Relaxed structures: Pm-3m ScAl3(110) on Fm-3m HgF2(110)

1 cell of ScAl3(110) on 1 of HgF2(110), with [001] along [1-10]; the film is strained by −4.0% and −4.0% in the plane and +2.4% along its normal. The learned potential PET-MAD placed the film on the substrate, for up to three pairs of terminations. DFT then relaxed up to 6 Å on each side of the interface, with the rest of the substrate held and the rest of the film rigid, and the same atoms of each slab alone.

The interface (12 Al, 24 F, 12 Hg and 4 Sc atoms), relaxed in r2SCAN+rVV10:
52
Lattice="3.9174 0 0 0 5.54 0 0 0 48" pbc="T T F"
F 0.389 1.44 6.67
F 3.524 4.096 6.678
Hg 1.958 2.766 6.79
Hg 3.913 5.534 8.725
F 2.148 1.333 8.798
F 1.766 4.19 8.804
F 0.07 1.396 10.755
Hg 1.96 2.77 10.759
F 3.846 4.145 10.757
Hg 0 0 12.708
F 1.959 1.385 12.708
F 1.959 4.155 12.708
F 0 1.385 14.667
Hg 1.959 2.77 14.667
F 0 4.155 14.667
Hg 0 0 16.626
F 1.959 1.385 16.626
F 1.959 4.155 16.626
F 0 1.385 18.584
Hg 1.959 2.77 18.584
F 0 4.155 18.584
Hg 0 0 20.543
F 1.959 1.385 20.543
F 1.959 4.155 20.543
F 0 1.385 22.502
Hg 1.959 2.77 22.502
F 0 4.155 22.502
Hg 0.029 0.04 24.386
F 1.932 4.156 24.436
F 2.025 1.386 24.654
Hg 2.131 2.938 26.423
F 3.806 4.511 26.415
F 0.261 1.861 26.93
Hg 1.669 5.435 28.05
F 2.802 1.908 29.756
F 0.043 3.974 29.837
Sc 3.293 0.158 30.697
Al 3.325 2.921 31.105
Al 1.312 1.485 32.47
Al 1.416 4.351 32.488
Al 3.328 0.147 33.93
Sc 3.329 2.915 33.919
Al 1.369 1.53 35.379
Al 1.373 4.303 35.379
Sc 3.329 0.148 36.872
Al 3.33 2.916 36.869
Al 1.37 1.514 38.367
Al 1.371 4.318 38.365
Sc 3.327 2.918 39.76
Al 3.328 0.147 39.98
Al 1.368 1.482 41.295
Al 1.366 4.348 41.299

The strained slab of Pm-3m ScAl3(110) alone (12 Al and 4 Sc atoms), relaxed in r2SCAN+rVV10:
16
Lattice="3.9174 0 0 0 5.54 0 0 0 24" pbc="T T F"
Sc 3.362 0.148 6.832
Al 3.362 2.918 6.869
Al 1.403 1.533 8.306
Al 1.403 4.303 8.306
Al 3.362 0.147 9.792
Sc 3.362 2.917 9.851
Al 1.403 1.522 11.269
Al 1.403 4.312 11.269
Sc 3.362 0.147 12.761
Al 3.364 2.916 12.759
Al 1.403 1.514 14.257
Al 1.404 4.318 14.255
Sc 3.36 2.917 15.65
Al 3.361 0.146 15.87
Al 1.401 1.481 17.185
Al 1.399 4.347 17.188

The interface (12 Al, 24 F, 12 Hg and 4 Sc atoms), relaxed in r2SCAN+rVV10:
52
Lattice="3.9174 0 0 0 5.54 0 0 0 48" pbc="T T F"
F 0.389 1.44 7.077
F 3.524 4.096 7.085
Hg 1.958 2.766 7.197
Hg 3.913 5.534 9.132
F 2.148 1.333 9.205
F 1.766 4.19 9.211
F 0.07 1.396 11.161
Hg 1.96 2.77 11.165
F 3.846 4.145 11.164
Hg 0 0 13.115
F 1.959 1.385 13.115
F 1.959 4.155 13.115
F 0 1.385 15.074
Hg 1.959 2.77 15.074
F 0 4.155 15.074
Hg 0 0 17.032
F 1.959 1.385 17.032
F 1.959 4.155 17.032
F 0 1.385 18.991
Hg 1.959 2.77 18.991
F 0 4.155 18.991
Hg 0 0 20.95
F 1.959 1.385 20.95
F 1.959 4.155 20.95
F 0 1.385 22.908
Hg 1.959 2.77 22.908
F 0 4.155 22.908
F 1.962 1.352 24.886
F 1.962 4.186 24.888
Hg 0.002 5.539 24.86
Hg 1.967 2.77 26.685
F 0.009 1.364 26.978
F 0.01 4.182 26.977
F 1.96 1.589 28.852
F 1.959 3.943 28.854
Hg 0.001 5.536 28.963
Al 1.961 1.396 30.579
Al 1.961 4.137 30.58
Al 0.002 2.767 31.895
Sc 0.002 5.537 32.041
Al 1.961 1.375 33.505
Al 1.961 4.158 33.505
Sc 0.003 2.766 34.949
Al 0.003 5.536 34.965
Al 1.962 1.387 36.457
Al 1.962 4.145 36.455
Al 0.002 2.766 37.949
Sc 0.003 5.537 37.871
Al 1.961 1.379 39.433
Al 1.963 4.155 39.431
Sc 0 2.77 40.928
Al 0.004 5.539 40.863

The strained slab of Pm-3m ScAl3(110) alone (12 Al and 4 Sc atoms), relaxed in r2SCAN+rVV10:
16
Lattice="3.9174 0 0 0 5.54 0 0 0 24" pbc="T T F"
Al 1.967 1.429 6.825
Al 1.968 4.097 6.825
Al 0.009 2.763 8.129
Sc 0.009 5.533 8.344
Al 1.968 1.404 9.732
Al 1.968 4.122 9.732
Sc 0.009 2.763 11.245
Al 0.009 5.533 11.211
Al 1.969 1.385 12.72
Al 1.969 4.142 12.717
Sc 0.011 5.534 14.133
Al 0.009 2.763 14.211
Al 1.968 1.376 15.695
Al 1.97 4.152 15.693
Al 0.011 5.536 17.125
Sc 0.007 2.767 17.19
